Relaxed crystal structures

ZrMnAs (Pnma), relaxed in r2SCAN:
{"group": "Pnma", "cell": {"a": 6.676, "b": 3.775, "c": 7.886}, "sites": [["Zr", "4c", 0.0358, 0.25, 0.171], ["Mn", "4c", 0.1368, 0.25, 0.5595], ["As", "4c", 0.2621, 0.25, 0.8672]]}

MnIrAs (Pnma), relaxed in r2SCAN:
{"group": "Pnma", "cell": {"a": 6.383, "b": 4.015, "c": 7.215}, "sites": [["Mn", "4c", 0.031, 0.25, 0.1705], ["Ir", "4c", 0.1552, 0.25, 0.5471], ["As", "4c", 0.2637, 0.25, 0.8698]]}

TcMnAs (Pnma), relaxed in r2SCAN:
{"group": "Pnma", "cell": {"a": 6.478, "b": 3.969, "c": 7.211}, "sites": [["Mn", "4c", 0.0197, 0.25, 0.1721], ["Tc", "4c", 0.151, 0.25, 0.5547], ["As", "4c", 0.2781, 0.25, 0.8714]]}

MnFeAs (Pnma), relaxed in r2SCAN:
{"group": "Pnma", "cell": {"a": 6.303, "b": 3.703, "c": 7.334}, "sites": [["Mn", "4c", 0.0429, 0.25, 0.1631], ["Fe", "4c", 0.1296, 0.25, 0.5532], ["As", "4c", 0.2535, 0.25, 0.8615]]}
